Relaxed structures: P4/nmm SnO(001) on Pnma BaI2(100)

4 cells of SnO(001) on 1 of BaI2(100), with [110] along [010]; the film is strained by −0.4% and −1.6% in the plane and +0.9% along its normal. The learned potential PET-MAD placed the film on the substrate, for up to three pairs of terminations. DFT then relaxed up to 6 Å on each side of the interface, with the rest of the substrate held and the rest of the film rigid, and the same atoms of each slab alone.

The interface (10 Ba, 20 I, 40 O and 40 Sn atoms), relaxed in r2SCAN+rVV10:
110
Lattice="5.2851 0 0 0 10.6961 0 0 0 60.48" pbc="T T F"
I 1.314 3.275 7.263
I 1.319 9.797 7.55
Ba 3.964 1.342 8.742
Ba 1.319 6.674 9.094
I 3.966 4.678 9.911
I 3.97 8.885 10.791
I 1.318 1.715 11.36
I 1.321 6.096 12.463
Ba 3.964 4.068 13.428
Ba 1.321 9.416 13.396
I 3.964 0.748 14.361
I 3.964 7.145 15.398
I 1.321 3.551 15.874
I 1.321 9.948 16.911
Ba 1.321 6.629 17.843
Ba 3.964 1.28 17.876
I 3.964 4.6 18.808
I 3.964 8.899 19.845
I 1.321 1.797 20.321
I 1.321 6.096 21.358
Ba 3.964 4.068 22.323
Ba 1.321 9.416 22.291
I 3.964 0.748 23.256
I 3.963 7.121 24.304
I 1.321 3.551 24.853
I 1.319 10.041 25.79
Ba 3.962 1.262 26.705
Ba 1.321 6.663 26.856
I 3.962 4.455 27.98
I 3.96 8.672 28.335
Sn 3.944 1.091 31.408
Sn 1.3 9.07 31.413
Sn 1.297 3.785 31.452
Sn 3.933 6.415 31.478
O 2.626 2.414 32.576
O 5.261 2.414 32.579
O 2.613 7.767 32.639
O 5.261 7.766 32.628
O 2.631 10.447 32.551
O 5.26 10.447 32.551
O 2.608 5.08 32.666
O 5.262 5.081 32.658
Sn 1.302 1.07 33.725
Sn 3.942 9.121 33.75
Sn 3.94 3.732 33.783
Sn 1.292 6.436 33.806
Sn 3.94 1.079 36.253
Sn 1.298 3.752 36.253
Sn 3.94 6.426 36.253
Sn 1.298 9.101 36.253
O 2.619 2.416 37.417
O 5.261 2.414 37.416
O 2.619 5.088 37.416
O 5.262 5.09 37.417
O 2.619 7.764 37.417
O 5.261 7.762 37.416
O 2.619 10.436 37.416
O 5.262 10.438 37.417
Sn 1.299 1.079 38.581
Sn 3.941 3.753 38.581
Sn 1.299 6.427 38.581
Sn 3.941 9.101 38.581
Sn 3.94 1.079 41.065
Sn 1.298 3.752 41.065
Sn 3.94 6.426 41.065
Sn 1.298 9.101 41.065
O 2.619 2.416 42.229
O 5.261 2.414 42.229
O 2.619 5.088 42.229
O 5.262 5.09 42.229
O 2.619 7.764 42.229
O 5.261 7.762 42.229
O 2.619 10.436 42.229
O 5.262 10.438 42.229
Sn 1.299 1.079 43.393
Sn 3.941 3.753 43.393
Sn 1.299 6.427 43.393
Sn 3.941 9.101 43.393
Sn 3.94 1.079 45.877
Sn 1.298 3.752 45.877
Sn 3.94 6.426 45.877
Sn 1.298 9.101 45.877
O 2.619 2.416 47.042
O 5.261 2.414 47.041
O 2.619 5.088 47.041
O 5.262 5.09 47.042
O 2.619 7.764 47.042
O 5.261 7.762 47.041
O 2.619 10.436 47.041
O 5.262 10.438 47.042
Sn 1.299 1.079 48.205
Sn 3.941 3.753 48.205
Sn 1.299 6.427 48.205
Sn 3.941 9.101 48.205
Sn 3.942 1.087 50.787
Sn 1.3 3.761 50.787
Sn 3.942 6.435 50.787
Sn 1.3 9.109 50.787
O 2.62 2.424 51.948
O 5.262 5.098 51.948
O 2.62 7.772 51.948
O 5.262 10.446 51.948
O 5.261 2.425 51.952
O 2.619 5.099 51.952
O 5.261 7.773 51.952
O 2.619 10.447 51.952
Sn 1.299 1.088 53.125
Sn 3.942 3.762 53.125
Sn 1.299 6.436 53.125
Sn 3.942 9.11 53.125

The strained slab of P4/nmm SnO(001) alone (40 O and 40 Sn atoms), relaxed in r2SCAN+rVV10:
80
Lattice="5.2851 0 0 0 10.6961 0 0 0 35.84" pbc="T T F"
Sn 3.935 1.077 7.066
Sn 1.292 3.751 7.067
Sn 3.934 6.425 7.066
Sn 1.292 9.098 7.067
O 2.614 2.413 8.236
O 5.257 2.413 8.236
O 2.614 5.087 8.236
O 5.255 5.087 8.236
O 2.613 7.762 8.236
O 5.255 7.761 8.236
O 2.614 10.436 8.236
O 5.256 10.436 8.236
Sn 1.293 1.076 9.402
Sn 3.935 3.75 9.402
Sn 1.292 6.424 9.401
Sn 3.935 9.098 9.402
Sn 3.935 1.068 11.946
Sn 1.292 3.742 11.946
Sn 3.935 6.416 11.946
Sn 1.292 9.09 11.946
O 2.613 2.405 13.11
O 5.256 2.404 13.109
O 2.613 5.078 13.109
O 5.256 5.079 13.11
O 2.613 7.753 13.11
O 5.256 7.752 13.109
O 2.613 10.426 13.109
O 5.256 10.427 13.11
Sn 1.293 1.069 14.274
Sn 3.936 3.743 14.274
Sn 1.293 6.417 14.274
Sn 3.936 9.091 14.274
Sn 3.935 1.068 16.758
Sn 1.292 3.742 16.758
Sn 3.935 6.416 16.758
Sn 1.292 9.09 16.758
O 2.613 2.405 17.922
O 5.256 2.404 17.921
O 2.613 5.078 17.921
O 5.256 5.079 17.922
O 2.613 7.753 17.922
O 5.256 7.752 17.921
O 2.613 10.426 17.921
O 5.256 10.427 17.922
Sn 1.293 1.069 19.086
Sn 3.936 3.743 19.086
Sn 1.293 6.417 19.086
Sn 3.936 9.091 19.086
Sn 3.935 1.068 21.57
Sn 1.292 3.742 21.57
Sn 3.935 6.416 21.57
Sn 1.292 9.09 21.57
O 2.613 2.405 22.734
O 5.256 2.404 22.733
O 2.613 5.078 22.733
O 5.256 5.079 22.734
O 2.613 7.753 22.734
O 5.256 7.752 22.733
O 2.613 10.426 22.733
O 5.256 10.427 22.734
Sn 1.293 1.069 23.898
Sn 3.936 3.743 23.898
Sn 1.293 6.417 23.898
Sn 3.936 9.091 23.898
Sn 3.937 1.077 26.479
Sn 1.294 3.751 26.479
Sn 3.937 6.425 26.479
Sn 1.294 9.099 26.479
O 2.614 2.413 27.641
O 5.256 2.414 27.645
O 2.613 5.088 27.645
O 5.257 5.087 27.641
O 2.614 7.761 27.641
O 5.256 7.762 27.645
O 2.613 10.436 27.645
O 5.257 10.435 27.641
Sn 1.294 1.077 28.818
Sn 3.936 3.751 28.818
Sn 1.294 6.426 28.818
Sn 3.936 9.1 28.818

The interface (10 Ba, 20 I, 40 O and 40 Sn atoms), relaxed in r2SCAN+rVV10:
110
Lattice="5.2851 0 0 0 10.6961 0 0 0 60.48" pbc="T T F"
I 3.967 7.319 6.843
I 1.327 10.52 7.744
Ba 1.323 7.028 8.922
Ba 3.968 1.18 9.352
I 3.965 4.558 9.796
I 3.965 8.873 11.03
I 1.325 1.843 11.637
I 1.321 6.096 12.519
Ba 3.964 4.068 13.484
Ba 1.321 9.416 13.452
I 3.964 0.748 14.417
I 3.964 7.145 15.454
I 1.321 3.551 15.93
I 1.321 9.948 16.967
Ba 3.964 1.28 17.932
Ba 1.321 6.629 17.899
I 3.964 4.6 18.864
I 3.964 8.899 19.901
I 1.321 1.797 20.377
I 1.321 6.096 21.414
Ba 1.321 9.416 22.347
Ba 3.964 4.068 22.379
I 3.964 0.748 23.312
I 3.967 7.166 24.243
I 1.324 3.554 24.798
I 1.326 9.895 26.023
Ba 1.327 6.535 26.603
Ba 3.974 1.682 26.824
I 3.97 5.094 28.121
I 1.333 2.003 28.864
Sn 3.991 2.092 31.817
Sn 1.353 4.802 31.84
Sn 4.001 7.459 31.908
Sn 1.356 10.079 31.875
O 0.034 0.752 32.996
O 2.669 0.752 33.003
O 0.031 3.44 32.98
O 2.667 3.441 32.984
O 2.68 6.114 33.045
O 0.033 6.114 33.05
O 0.035 8.777 33.086
O 2.682 8.776 33.084
Sn 1.35 2.103 34.147
Sn 3.995 4.75 34.175
Sn 1.358 7.434 34.232
Sn 3.998 10.146 34.204
Sn 3.997 2.096 36.678
Sn 1.354 4.77 36.678
Sn 3.997 7.444 36.678
Sn 1.354 10.118 36.678
O 0.033 0.759 37.842
O 2.675 0.757 37.841
O 0.033 3.431 37.841
O 2.676 3.433 37.842
O 0.033 6.107 37.842
O 2.675 6.105 37.841
O 0.033 8.78 37.841
O 2.676 8.781 37.842
Sn 1.355 2.096 39.005
Sn 3.998 4.77 39.005
Sn 1.355 7.444 39.005
Sn 3.998 10.118 39.005
Sn 3.997 2.096 41.49
Sn 1.354 4.77 41.49
Sn 3.997 7.444 41.49
Sn 1.354 10.118 41.49
O 0.033 0.759 42.654
O 2.675 0.757 42.653
O 0.033 3.431 42.653
O 2.676 3.433 42.654
O 0.033 6.107 42.654
O 2.675 6.105 42.653
O 0.033 8.78 42.653
O 2.676 8.781 42.654
Sn 1.355 2.096 43.818
Sn 3.998 4.77 43.818
Sn 1.355 7.444 43.818
Sn 3.998 10.118 43.818
Sn 3.997 2.096 46.302
Sn 1.354 4.77 46.302
Sn 3.997 7.444 46.302
Sn 1.354 10.118 46.302
O 0.033 0.759 47.466
O 2.675 0.757 47.465
O 0.033 3.431 47.465
O 2.676 3.433 47.466
O 0.033 6.107 47.466
O 2.675 6.105 47.465
O 0.033 8.78 47.465
O 2.676 8.781 47.466
Sn 1.355 2.096 48.63
Sn 3.998 4.77 48.63
Sn 1.355 7.444 48.63
Sn 3.998 10.118 48.63
Sn 3.999 2.104 51.211
Sn 1.356 4.778 51.211
Sn 3.999 7.452 51.211
Sn 1.356 10.126 51.211
O 0.034 0.767 52.373
O 2.675 0.768 52.377
O 0.033 3.442 52.377
O 2.676 3.441 52.373
O 0.034 6.115 52.373
O 2.675 6.116 52.377
O 0.033 8.79 52.377
O 2.676 8.789 52.373
Sn 1.356 2.105 53.55
Sn 3.998 4.779 53.55
Sn 1.356 7.453 53.55
Sn 3.998 10.127 53.55
